Relaxed surfaces of Zr6NC2 (P-3m1)

Miller indices refer to the conventional cell with roughly a = 6.6 Å, c = 16.2 Å. A slab's termination, or an adsorbate's site, needn't be the most stable one. Unless it was free, the lattice is the bulk crystal's, which may come from another functional.

A (01-12) slab (24 C, 12 N and 72 Zr atoms), relaxed in r2SCAN with the first 36 atoms held:
108
Lattice="6.6288 0 0 0 19.865 0 0 0 26.8644" pbc="T T F"
Zr 1.753 4.966 12.192
Zr 4.876 4.966 12.192
C 3.314 6.63 12.248
C 3.314 9.964 12.238
Zr 1.739 11.613 12.185
Zr 4.89 11.613 12.185
Zr 1.738 18.211 12.202
Zr 4.891 18.211 12.202
C 3.314 0.006 12.262
Zr 1.753 1.67 12.318
Zr 4.876 1.67 12.318
N 3.314 3.318 12.255
Zr 1.738 8.29 12.309
Zr 4.891 8.29 12.309
N 3.314 13.25 12.255
Zr 1.739 14.888 12.325
Zr 4.89 14.888 12.325
C 3.314 16.537 12.272
Zr 3.314 3.233 14.524
Zr 3.314 6.717 14.538
Zr 3.314 9.868 14.536
Zr 3.314 13.37 14.515
Zr 3.314 0.075 14.552
C 1.661 1.661 14.598
C 4.968 1.661 14.598
C 1.653 8.293 14.596
C 4.976 8.293 14.596
Zr 0 9.879 14.643
Zr 0 13.353 14.643
N 1.657 14.909 14.597
N 4.972 14.909 14.597
Zr 3.314 16.466 14.552
Zr 0 0.086 14.658
Zr 0 3.237 14.657
Zr 0 6.721 14.67
Zr 0 16.449 14.68
C 0 3.288 7.51
C 0 6.665 7.536
N 0 9.958 7.546
C 0 13.218 7.533
C 0 16.548 7.546
N 0 19.856 7.543
Zr 1.522 1.637 7.698
Zr 5.107 1.637 7.698
Zr 1.549 4.974 7.674
Zr 5.08 4.974 7.674
Zr 1.53 8.318 7.725
Zr 5.099 8.318 7.725
Zr 1.538 11.578 7.747
Zr 5.091 11.578 7.747
Zr 1.546 14.881 7.704
Zr 5.083 14.881 7.704
Zr 1.539 18.214 7.695
Zr 5.09 18.214 7.695
Zr 0 3.361 9.878
C 1.651 4.968 9.927
C 4.977 4.968 9.927
Zr 0 6.57 9.891
Zr 3.314 6.555 9.934
Zr 0 10.017 9.901
Zr 3.314 10.027 9.939
Zr 0 13.219 9.914
Zr 0 16.589 9.91
Zr 3.314 16.626 9.947
C 1.644 18.202 9.934
C 4.984 18.202 9.934
Zr 0 19.802 9.891
Zr 3.314 19.788 9.945
Zr 3.314 3.394 9.956
N 1.646 11.605 9.967
N 4.983 11.605 9.967
Zr 3.314 13.162 9.961
Zr 1.578 1.665 16.911
Zr 5.051 1.665 16.911
C 0 3.336 16.935
N 0 6.63 16.924
Zr 1.563 8.287 16.904
Zr 5.066 8.287 16.904
C 0 9.96 16.928
C 0 13.266 16.899
Zr 1.59 14.917 16.895
Zr 5.039 14.917 16.895
N 0 16.564 16.87
Zr 1.614 18.203 16.936
Zr 5.015 18.203 16.936
C 0 19.85 16.915
Zr 1.59 4.987 16.979
Zr 5.039 4.987 16.979
Zr 1.603 11.615 16.959
Zr 5.026 11.615 16.959
Zr 3.314 13.2 19.142
Zr 0 16.699 19.068
Zr 3.314 16.666 19.062
Zr 0 19.73 19.134
Zr 3.314 19.68 19.136
Zr 0 3.418 19.193
Zr 3.314 3.433 19.179
Zr 0 6.528 19.152
Zr 3.314 6.512 19.183
Zr 0 10.081 19.18
Zr 3.314 10.113 19.186
Zr 0 13.192 19.163
C 1.667 4.973 19.332
C 4.962 4.973 19.332
C 1.67 11.637 19.32
C 4.959 11.637 19.32
N 1.642 18.222 19.299
N 4.987 18.222 19.299

A (10-11) slab (32 C, 16 N and 96 Zr atoms), relaxed in r2SCAN:
144
Lattice="6.6288 0 0 0 34.3948 0 0 0 25.8229" pbc="T T F"
N 3.314 7.606 7.837
C 0 13.441 7.807
C 3.314 30.569 7.809
Zr 0 0.127 8.863
Zr 1.557 2.817 8.867
Zr 5.072 2.817 8.867
Zr 3.314 5.828 8.865
Zr 1.763 8.491 8.859
Zr 4.865 8.491 8.859
Zr 0 11.6 8.851
Zr 1.556 14.336 8.905
Zr 5.072 14.336 8.905
Zr 3.314 17.369 8.904
Zr 1.753 20.047 8.936
Zr 4.876 20.047 8.936
Zr 3.314 28.742 8.871
Zr 1.759 31.482 8.897
Zr 4.87 31.482 8.897
Zr 0 5.692 8.959
Zr 3.314 11.507 8.951
Zr 0 17.232 8.994
Zr 3.314 22.942 9.049
Zr 1.569 25.677 8.994
Zr 5.06 25.677 8.994
Zr 0 28.637 8.984
Zr 3.314 34.38 8.955
Zr 0 22.986 9.07
N 1.674 6.679 10.147
N 4.954 6.679 10.147
C 3.314 9.54 10.14
C 1.663 0.943 10.184
C 4.965 0.943 10.184
C 0 3.825 10.199
C 1.656 12.443 10.187
C 4.973 12.443 10.187
N 0 15.304 10.209
C 1.651 18.173 10.235
C 4.978 18.173 10.235
C 0 26.731 10.245
C 1.665 29.609 10.206
C 4.964 29.609 10.206
N 3.314 32.463 10.189
C 3.314 21.03 10.268
N 1.655 23.856 10.305
N 4.974 23.856 10.305
Zr 0 1.904 11.447
Zr 3.314 1.826 11.503
Zr 1.593 4.829 11.493
Zr 5.036 4.829 11.493
Zr 0 7.514 11.473
Zr 3.314 7.625 11.501
Zr 1.735 10.547 11.5
Zr 4.893 10.547 11.5
Zr 3.314 13.305 11.536
Zr 0 13.388 11.525
Zr 1.574 16.295 11.534
Zr 5.054 16.295 11.534
Zr 3.314 19.115 11.514
Zr 0 24.818 11.539
Zr 0 30.485 11.543
Zr 3.314 30.572 11.525
Zr 1.739 33.471 11.502
Zr 4.89 33.471 11.502
Zr 0 19.055 11.559
Zr 1.732 22.008 11.597
Zr 4.897 22.008 11.597
Zr 3.314 24.703 11.577
Zr 1.584 27.739 11.556
Zr 5.045 27.739 11.556
N 0 5.725 12.856
C 3.314 11.447 12.892
C 0 17.199 12.931
C 0 28.655 12.938
C 3.314 34.386 12.885
N 3.314 22.921 12.966
Zr 0 3.943 14.245
Zr 1.583 6.638 14.226
Zr 5.046 6.638 14.226
Zr 1.73 0.907 14.266
Zr 4.898 0.907 14.266
Zr 3.314 3.827 14.284
Zr 0 9.531 14.309
Zr 3.314 9.591 14.264
Zr 1.74 12.351 14.289
Zr 4.889 12.351 14.289
Zr 0 15.34 14.287
Zr 3.314 15.258 14.298
Zr 1.579 18.098 14.323
Zr 5.05 18.098 14.323
Zr 0 21.02 14.322
Zr 3.314 21.132 14.35
Zr 1.722 23.817 14.33
Zr 4.907 23.817 14.33
Zr 0 26.82 14.32
Zr 1.575 29.57 14.321
Zr 5.053 29.57 14.321
Zr 0 32.469 14.298
Zr 3.314 32.556 14.279
Zr 3.314 26.741 14.376
N 1.66 4.79 15.518
N 4.969 4.79 15.518
C 3.314 1.915 15.578
C 0 7.615 15.555
C 1.663 10.473 15.588
C 4.966 10.473 15.588
N 3.314 13.342 15.613
C 1.659 16.203 15.636
C 4.97 16.203 15.636
C 3.314 24.821 15.624
C 1.651 27.703 15.639
C 4.978 27.703 15.639
N 0 30.578 15.634
C 1.649 33.432 15.617
C 4.98 33.432 15.617
C 0 19.106 15.682
N 1.64 21.967 15.676
N 4.989 21.967 15.676
Zr 3.314 0.008 16.839
Zr 1.746 2.969 16.829
Zr 4.883 2.969 16.829
Zr 0 5.704 16.774
Zr 3.314 5.66 16.753
Zr 3.314 11.414 16.829
Zr 1.561 8.599 16.887
Zr 5.068 8.599 16.887
Zr 0 11.277 16.919
Zr 1.758 14.31 16.918
Zr 4.871 14.31 16.918
Zr 0 17.139 16.872
Zr 3.314 22.954 16.864
Zr 0 28.661 16.868
Zr 1.556 31.559 16.926
Zr 5.073 31.559 16.926
Zr 3.314 17.046 16.972
Zr 1.551 20.155 16.964
Zr 5.078 20.155 16.964
Zr 0 22.818 16.958
Zr 1.757 25.828 16.956
Zr 4.872 25.828 16.956
Zr 3.314 28.519 16.96
Zr 0 34.299 16.952
C 3.314 15.205 18.016
N 0 21.04 17.986
C 0 32.471 18.013

A (0001) slab (8 C, 4 N and 24 Zr atoms), relaxed in r2SCAN with the first 12 atoms held:
36
Lattice="6.6288 0 0 -3.3144 5.7407 0 0 0 29.8297" pbc="T T F"
C 3.314 1.914 12.934
Zr 1.739 1.004 14.309
Zr 4.89 1.004 14.309
Zr 3.314 3.733 14.309
Zr 0 3.827 14.397
N 3.314 0 15.605
N -1.657 2.87 15.605
N 1.657 2.87 15.605
Zr 3.314 1.914 16.814
Zr 0 2.008 16.902
Zr -1.575 4.737 16.902
Zr 1.575 4.737 16.902
N 0 0 7.857
Zr 0 1.784 8.88
Zr -1.769 4.849 8.88
Zr 1.769 4.849 8.88
Zr 3.314 1.914 9.002
C 1.651 0.953 10.208
C 4.977 0.953 10.208
C 3.314 3.834 10.208
Zr 3.314 0.079 11.545
Zr 1.726 2.831 11.545
Zr 4.903 2.831 11.545
Zr 0 0 11.561
C 0 3.827 18.274
Zr 0 0 19.725
Zr -1.579 2.916 19.68
Zr 1.579 2.916 19.68
Zr 0 5.65 19.68
C 0 1.915 20.999
C -1.656 4.783 20.999
C 1.656 4.783 20.999
Zr 0 3.827 22.245
Zr 1.559 0.9 22.293
Zr 5.07 0.9 22.293
Zr 3.314 3.941 22.293

A (10-11) slab (16 C, 8 N and 48 Zr atoms), relaxed in r2SCAN with the first 27 atoms held:
72
Lattice="6.6288 0 0 3.3144 17.1974 0 0 0 25.8201" pbc="T T F"
Zr 6.629 5.7 11.448
Zr 3.314 11.461 11.441
Zr 1.739 2.921 11.53
Zr 4.89 2.921 11.53
Zr 3.314 5.586 11.508
Zr 5.053 8.627 11.521
Zr 8.205 8.627 11.521
Zr 6.629 11.355 11.521
Zr 4.876 14.366 11.514
Zr 8.382 14.366 11.514
Zr 3.314 17.111 11.529
Zr 6.629 17.191 11.459
N 3.314 3.808 12.909
C 6.629 9.534 12.911
C 3.314 15.279 12.906
Zr 3.314 2.03 14.309
Zr 1.739 4.694 14.288
Zr 4.89 4.694 14.288
Zr 6.629 7.703 14.288
Zr 5.068 10.447 14.304
Zr 8.19 10.447 14.304
Zr 3.314 13.458 14.296
Zr 4.891 16.186 14.297
Zr 8.367 16.186 14.297
Zr 6.629 1.916 14.369
Zr 3.314 7.622 14.359
Zr 6.629 13.352 14.376
C 3.314 11.489 7.775
Zr 3.314 9.645 8.815
Zr 1.751 0.919 8.897
Zr 4.878 0.919 8.897
Zr 1.572 6.579 8.931
Zr 5.057 6.579 8.931
Zr 6.629 9.536 8.941
Zr 4.875 12.391 8.868
Zr 8.382 12.391 8.868
Zr 6.629 15.428 8.875
Zr 3.314 3.823 8.974
Zr 6.629 3.871 8.996
Zr 3.314 15.29 8.964
C 3.314 1.915 10.215
N 1.658 4.749 10.225
N 4.97 4.749 10.225
C 6.629 7.625 10.188
C 4.965 10.5 10.164
C 8.292 10.5 10.164
N 3.314 13.365 10.175
C 4.964 16.241 10.2
C 8.294 16.241 10.2
C 3.314 5.703 15.593
C 4.98 8.579 15.613
C 8.277 8.579 15.613
N 6.629 11.448 15.639
C 6.629 0.005 15.674
N 1.639 2.861 15.654
N 4.99 2.861 15.654
C 4.972 14.309 15.653
C 8.285 14.309 15.653
Zr 3.314 3.833 16.834
Zr 1.758 6.707 16.928
Zr 4.871 6.707 16.928
Zr 3.314 9.396 16.933
Zr 6.629 9.525 16.855
Zr 5.069 12.416 16.949
Zr 8.189 12.416 16.949
Zr 3.314 15.256 16.871
Zr 1.552 1.056 16.967
Zr 5.077 1.056 16.967
Zr 6.629 3.718 16.954
Zr 6.629 15.156 16.991
N 6.629 1.943 17.992
C 6.629 13.318 18.044

A (0001) slab (16 C, 8 N and 48 Zr atoms), relaxed in r2SCAN:
72
Lattice="6.6288 0 0 0 11.4814 0 0 0 31.211" pbc="T T F"
N 0 0.007 7.855
Zr 0 1.795 8.862
Zr 1.759 4.839 8.926
Zr 4.869 4.839 8.926
Zr 3.314 7.52 8.918
Zr 1.548 10.587 8.869
Zr 5.081 10.587 8.869
Zr 3.314 1.927 8.984
Zr 0 7.636 8.981
C 1.645 0.951 10.198
C 4.984 0.951 10.198
C 3.314 3.819 10.227
C 1.653 6.701 10.225
C 4.975 6.701 10.225
C 0 9.581 10.193
Zr 0 0 11.55
Zr 3.314 0.085 11.536
Zr 1.728 2.827 11.544
Zr 4.901 2.827 11.544
Zr 3.314 5.741 11.5
Zr 0 5.828 11.545
Zr 1.582 8.572 11.537
Zr 5.047 8.572 11.537
C 3.314 1.906 12.937
C 0 7.665 12.94
Zr 1.728 0.995 14.309
Zr 4.901 0.995 14.309
Zr 3.314 3.727 14.309
Zr 1.574 6.749 14.312
Zr 5.055 6.749 14.312
Zr 0 9.493 14.315
Zr 0 3.828 14.385
Zr 3.314 9.568 14.38
N 1.657 2.87 15.605
N 4.972 2.87 15.605
N 0 5.743 15.603
N 1.657 8.611 15.605
N 4.972 8.611 15.605
N 3.314 11.479 15.608
Zr 3.314 1.913 16.826
Zr 0 7.654 16.831
Zr 0 2.013 16.902
Zr 1.586 4.746 16.902
Zr 5.043 4.746 16.902
Zr 3.314 7.729 16.896
Zr 1.74 10.473 16.899
Zr 4.888 10.473 16.899
C 0 3.834 18.274
C 3.314 9.557 18.271
Zr 0 0 19.711
Zr 1.587 2.913 19.667
Zr 5.042 2.913 19.667
Zr 0 5.656 19.675
Zr 3.314 5.741 19.661
Zr 1.733 8.651 19.674
Zr 4.896 8.651 19.674
Zr 3.314 11.394 19.666
C 0 1.922 20.984
C 1.669 4.789 21.013
C 4.959 4.789 21.013
C 3.314 7.641 21.018
C 1.661 10.521 20.986
C 4.968 10.521 20.986
Zr 0 3.814 22.227
Zr 3.314 9.586 22.23
Zr 1.555 0.902 22.285
Zr 5.074 0.902 22.285
Zr 3.314 3.946 22.349
Zr 1.767 6.635 22.342
Zr 4.862 6.635 22.342
Zr 0 9.703 22.293
N 3.314 5.733 23.356

A (10-11) slab (16 C, 8 N and 48 Zr atoms), relaxed in r2SCAN with the first 36 atoms held:
72
Lattice="6.6288 0 0 3.3144 17.1974 0 0 0 24.4465" pbc="T T F"
C 1.661 0.954 10.212
C 4.968 0.954 10.212
C 6.629 3.845 10.219
N 1.657 6.682 10.208
N 4.972 6.682 10.208
C 3.314 9.52 10.198
C 4.976 12.411 10.205
C 8.282 12.411 10.205
N 6.629 15.281 10.208
Zr 6.629 13.377 11.447
Zr 3.314 1.83 11.535
Zr 6.629 1.91 11.464
Zr 1.575 4.838 11.535
Zr 5.053 4.838 11.535
Zr 6.629 7.502 11.514
Zr 3.314 7.616 11.454
Zr 4.891 10.543 11.526
Zr 8.367 10.543 11.526
Zr 3.314 13.271 11.527
Zr 5.068 16.282 11.519
Zr 8.19 16.282 11.519
N 6.629 5.724 12.914
C 3.314 11.451 12.917
C 6.629 17.195 12.911
Zr 1.738 0.905 14.302
Zr 4.891 0.905 14.302
Zr 6.629 3.946 14.315
Zr 1.575 6.611 14.293
Zr 5.053 6.611 14.293
Zr 3.314 9.619 14.293
Zr 4.876 12.364 14.309
Zr 8.382 12.364 14.309
Zr 6.629 15.375 14.302
Zr 3.314 3.832 14.374
Zr 6.629 9.538 14.364
Zr 3.314 15.269 14.382
C 6.629 1.926 7.788
N 3.314 7.617 7.832
C 6.629 13.393 7.788
Zr 6.629 0.105 8.863
Zr 1.573 2.838 8.857
Zr 5.056 2.838 8.857
Zr 3.314 5.857 8.893
Zr 1.764 8.493 8.867
Zr 4.865 8.493 8.867
Zr 6.629 11.559 8.855
Zr 5.073 14.29 8.89
Zr 8.185 14.29 8.89
Zr 3.314 0.007 8.967
Zr 6.629 5.725 8.992
Zr 3.314 11.461 8.963
C 3.314 1.916 15.629
N 1.654 4.778 15.606
N 4.975 4.778 15.606
C 6.629 7.618 15.61
C 4.968 10.493 15.622
C 8.289 10.493 15.622
N 3.314 13.357 15.609
C 4.97 16.231 15.633
C 8.288 16.231 15.633
Zr 3.314 5.652 16.834
Zr 6.629 5.709 16.847
Zr 1.734 2.937 16.887
Zr 4.895 2.937 16.887
Zr 5.067 8.628 16.926
Zr 8.19 8.628 16.926
Zr 6.629 11.343 16.928
Zr 3.314 11.462 16.857
Zr 4.875 14.347 16.893
Zr 8.383 14.347 16.893
Zr 3.314 17.057 16.945
Zr 6.629 17.192 16.874

A (11-23) slab (32 C, 16 N and 96 Zr atoms), relaxed in r2SCAN with the first 51 atoms held:
144
Lattice="11.4814 0 0 5.7407 19.0174 0 0 0 27.0353" pbc="T T F"
Zr 10.477 5.458 11.668
Zr 12.383 11.825 11.669
Zr 14.305 18.159 11.684
Zr 9.473 2.339 11.795
Zr 3.827 2.413 11.841
Zr 4.737 5.372 11.808
Zr 5.741 8.698 11.808
Zr 11.388 8.654 11.781
Zr 6.642 11.725 11.833
Zr 13.284 14.996 11.782
Zr 7.654 15.059 11.821
Zr 8.564 18.075 11.822
N 5.741 3.443 12.473
C 7.65 9.778 12.47
C 9.573 16.126 12.476
Zr 6.745 1.515 13.138
Zr 7.654 4.474 13.105
Zr 8.658 7.83 13.124
Zr 9.568 10.846 13.125
Zr 10.58 14.18 13.113
Zr 11.481 17.206 13.138
Zr 2.008 4.548 13.151
Zr 3.938 10.908 13.163
Zr 5.834 17.251 13.165
Zr 1.004 1.429 13.278
Zr 2.917 7.745 13.262
Zr 4.839 14.079 13.277
N 2.87 2.577 13.886
N 8.611 2.577 13.886
C 3.827 5.721 13.87
C 4.786 8.914 13.88
C 10.527 8.91 13.886
N 5.741 12.086 13.886
C 6.695 15.257 13.892
C 12.436 15.262 13.885
C 7.654 18.451 13.901
Zr 4.737 3.725 14.493
Zr 6.642 10.092 14.494
Zr 8.564 16.427 14.509
Zr 3.733 0.606 14.621
Zr 10.477 3.639 14.633
Zr 5.647 6.921 14.606
Zr 11.481 6.965 14.633
Zr 7.543 13.263 14.608
Zr 13.395 13.326 14.646
Zr 14.305 16.342 14.647
Zr 9.568 0.68 14.666
Zr 12.383 9.992 14.658
N 11.481 1.711 15.298
C 13.39 8.046 15.296
C 15.313 14.393 15.301
Zr 14.458 11.207 7.701
Zr 16.385 17.525 7.729
Zr 11.597 1.69 7.756
Zr 12.543 4.841 7.802
Zr 13.548 7.945 7.758
Zr 15.446 14.403 7.766
N 2.934 5.988 8.238
C 3.858 9.176 8.215
C 4.834 12.391 8.207
N 5.808 15.537 8.243
C 6.766 18.699 8.242
C 1.985 2.845 8.251
C 10.653 12.369 8.446
N 8.801 5.959 8.485
Zr 11.447 10.474 8.944
Zr 8.561 0.76 8.996
Zr 2.767 0.892 9.028
Zr 9.55 4.123 8.973
Zr 10.462 7.069 8.956
Zr 5.62 10.397 9.017
Zr 12.357 13.484 8.972
Zr 6.552 13.592 9.002
Zr 7.536 16.727 9.032
Zr 13.426 16.819 8.994
Zr 3.696 4.065 9.068
Zr 4.609 7.204 9.073
C 13.358 11.54 9.622
N 11.42 5.166 9.664
C 15.316 17.861 9.67
Zr 7.745 6.279 10.242
Zr 14.359 9.558 10.334
Zr 3.815 12.629 10.339
Zr 9.639 12.664 10.276
Zr 11.569 18.993 10.348
Zr 12.432 3.185 10.372
Zr 1.892 6.241 10.359
Zr 4.819 15.89 10.356
Zr 5.737 18.963 10.36
Zr 6.72 3.144 10.477
Zr 8.634 9.49 10.454
Zr 10.55 15.836 10.459
C 7.651 1.16 11.047
N 8.581 4.322 10.996
C 9.541 7.458 10.994
C 10.507 10.672 11.016
N 11.451 13.826 11.012
C 12.425 16.991 11.033
N 2.843 4.301 11.11
C 4.768 10.653 11.082
C 6.691 17.001 11.085
Zr 4.858 12.439 15.94
Zr 1.931 2.738 15.951
Zr 7.691 2.86 15.956
Zr 8.611 6.018 15.977
Zr 2.932 6.078 15.962
Zr 3.851 9.1 15.965
Zr 9.634 9.179 15.986
Zr 10.499 12.375 15.973
Zr 5.756 15.465 15.975
Zr 11.535 15.53 15.987
Zr 12.431 18.74 15.962
Zr 6.762 18.819 15.978
N 8.599 0.874 16.629
N 2.83 0.862 16.742
C 9.559 4.007 16.651
C 10.512 7.178 16.682
N 11.464 10.361 16.709
C 12.415 13.517 16.716
C 13.381 16.717 16.669
C 4.747 7.166 16.771
C 6.659 13.547 16.771
Zr 4.778 1.912 17.241
Zr 10.437 2.026 17.298
Zr 5.76 5.226 17.314
Zr 6.651 8.187 17.342
Zr 12.341 8.345 17.31
Zr 7.66 11.62 17.322
Zr 8.554 14.583 17.333
Zr 14.265 14.721 17.332
Zr 9.624 18.037 17.301
Zr 11.307 5.186 17.449
Zr 15.121 17.95 17.444
Zr 13.219 11.537 17.463
N 5.622 0.055 18.096
C 7.558 6.301 18.099
C 9.47 12.689 18.081
Zr 7.524 1.127 18.497
Zr 8.596 4.372 18.627
Zr 9.464 7.32 18.647
Zr 10.469 10.757 18.648
Zr 12.392 17.175 18.579
Zr 11.375 13.729 18.701
C 12.143 11.849 19.263

A (20-21) slab (32 C, 16 N and 96 Zr atoms), relaxed in r2SCAN with the first 70 atoms held:
144
Lattice="6.6288 0 0 3.3144 32.9262 0 0 0 28.8558" pbc="T T F"
C 3.314 3.682 11.741
Zr 1.576 10.505 11.93
Zr 5.053 10.505 11.93
Zr 3.314 27.012 11.985
Zr 6.629 26.944 12.068
C 1.653 0.83 12.21
C 4.976 0.83 12.21
C 3.314 17.294 12.203
Zr 6.629 7.606 12.34
Zr 3.314 7.503 12.418
Zr 5.053 24.044 12.479
Zr 8.204 24.044 12.479
N 3.314 30.924 12.678
Zr 1.739 4.878 12.877
Zr 4.89 4.878 12.877
Zr 6.629 21.419 12.938
Zr 3.314 21.317 13.016
C 4.968 28.093 13.146
C 8.29 28.093 13.146
C 6.629 11.628 13.153
Zr 3.314 1.979 13.288
Zr 6.629 1.911 13.371
Zr 4.891 18.418 13.426
Zr 8.367 18.418 13.426
C 6.629 25.24 13.615
Zr 4.876 32.127 13.806
Zr 8.382 32.127 13.806
Zr 3.314 15.727 13.874
Zr 6.629 15.635 13.97
N 3.314 5.98 14.091
N 4.972 22.443 14.091
N 8.286 22.443 14.091
Zr 3.314 29.25 14.212
Zr 6.629 29.159 14.309
Zr 1.561 12.758 14.376
Zr 5.068 12.758 14.376
C 3.314 19.645 14.568
Zr 6.629 10.048 14.812
Zr 5.053 26.468 14.756
Zr 8.205 26.468 14.756
Zr 3.314 9.98 14.894
C 6.629 0.331 15.03
C 4.976 16.793 15.036
C 8.282 16.793 15.036
Zr 3.314 23.466 15.244
Zr 6.629 23.569 15.166
Zr 1.739 7.081 15.306
Zr 4.89 7.081 15.306
N 6.629 13.961 15.504
Zr 4.89 20.841 15.703
Zr 8.368 20.841 15.703
Zr 6.629 4.353 15.843
Zr 3.314 4.456 15.765
C 1.653 11.129 15.972
C 4.976 11.129 15.972
C 6.629 27.591 15.979
Zr 3.314 17.942 16.114
Zr 6.629 17.874 16.197
Zr 1.576 1.454 16.252
Zr 5.053 1.454 16.252
C 3.314 8.277 16.441
Zr 1.561 15.164 16.633
Zr 5.068 15.164 16.633
Zr 3.314 31.689 16.7
Zr 6.629 31.598 16.797
N 1.657 5.479 16.918
N 4.972 5.479 16.918
N 3.314 21.942 16.918
Zr 6.629 12.286 17.039
Zr 3.314 12.195 17.135
C 3.314 12.713 7.781
Zr 3.314 16.645 8.437
Zr 6.629 16.709 8.426
Zr 1.764 13.782 8.722
Zr 4.865 13.782 8.722
Zr 3.314 11.067 9.114
Zr 6.629 10.979 9.245
C 4.971 17.865 9.379
C 8.286 17.865 9.379
Zr 1.573 8.06 9.712
Zr 5.055 8.06 9.712
N 3.314 14.938 9.863
Zr 3.314 5.352 10.204
Zr 6.629 5.401 10.223
C 1.666 12.13 10.297
C 4.963 12.13 10.297
Zr 1.751 2.468 10.614
Zr 4.878 2.468 10.614
Zr 3.314 18.846 10.577
Zr 6.629 18.816 10.582
C 3.314 28.65 10.623
C 6.629 9.296 10.782
Zr 1.716 16.15 11.01
Zr 4.913 16.15 11.01
Zr 6.629 32.735 11.036
Zr 3.314 32.613 11.146
N 1.658 6.468 11.289
N 4.971 6.468 11.289
Zr 6.629 13.202 11.483
Zr 3.314 13.288 11.45
Zr 4.877 29.732 11.535
Zr 8.381 29.732 11.535
N 6.629 23.026 11.621
Zr 5.055 28.715 17.21
Zr 8.203 28.715 17.21
C 6.629 2.682 17.439
Zr 1.759 9.499 17.575
Zr 4.87 9.499 17.575
Zr 6.629 25.988 17.637
Zr 3.314 25.928 17.701
C 6.629 16.22 17.892
C 4.972 32.75 17.898
C 8.285 32.75 17.898
Zr 3.314 6.637 17.963
Zr 6.629 6.547 18.079
Zr 4.894 23.05 18.108
Zr 8.364 23.05 18.108
N 6.629 29.917 18.358
Zr 1.553 3.931 18.541
Zr 5.076 3.931 18.541
Zr 6.629 20.266 18.512
Zr 3.314 20.358 18.551
C 4.98 27.072 18.804
C 8.277 27.072 18.804
Zr 6.629 0.96 18.944
Zr 5.088 17.482 18.945
Zr 8.17 17.482 18.945
Zr 3.314 0.88 19.078
C 3.314 24.236 19.246
N 6.629 4.978 19.404
Zr 5.069 31.093 19.487
Zr 8.189 31.093 19.487
N 4.978 21.449 19.641
N 8.28 21.449 19.641
Zr 6.629 28.209 19.867
Zr 3.314 28.083 19.976
C 6.629 18.529 20.181
Zr 4.877 25.424 20.391
Zr 8.381 25.424 20.391
C 6.629 32.163 20.417
Zr 3.314 22.54 20.764
Zr 6.629 22.453 20.765
Zr 5.072 19.838 21.112
Zr 8.186 19.838 21.112
